Relaxed point defects in LiB6C (Cmce)

Each is one defect in a periodic cell, named by the atoms that it adds and removes. Nearby atoms may have rearranged, and its site needn't be the most stable one. Unless it was free, the lattice is the bulk crystal's, which may come from another functional.

One interstitial H atom (B24C4HLi4, net moment 1 μB), relaxed in r2SCAN with the lattice free:
33
Lattice="5.6326 0 0 -2.8163 -4.9679 0.0769 -5.6326 0.1229 -8.1197" pbc="T T T"
B -4.195 -0.79 -7.72
B -1.47 -0.79 -7.72
B -2.832 -3.148 -7.578
C -2.832 -1.522 -7.151
Li -5.649 -3.048 -6.772
B -3.758 -4.377 -6.696
B -1.907 -4.377 -6.696
B -0.016 -0.93 -6.672
Li -2.832 -2.954 -5.48
B -2.832 -0.896 -5.51
B -4.744 -4.359 -5.312
B -0.921 -4.359 -5.312
C -0.016 -1.517 -4.987
B -0.016 -3.128 -4.453
B -1.383 -0.763 -4.457
B 1.351 -0.763 -4.457
B -2.832 -1.62 -3.792
B -4.203 -3.986 -3.701
B -1.462 -3.986 -3.701
C -2.832 -3.197 -3.563
Li -0.016 -1.697 -2.85
B -1.905 -0.426 -2.77
B 1.872 -0.426 -2.77
B -0.016 -3.876 -2.536
H -2.832 -3.299 -2.02
B -0.934 -0.514 -1.283
B 0.901 -0.514 -1.283
Li 2.8 -1.774 -1.213
B -2.832 -3.984 -1.034
C -0.016 -3.373 -0.813
B -0.016 -1.769 -0.368
B -1.351 -4.145 -0.209
B 1.319 -4.145 -0.209
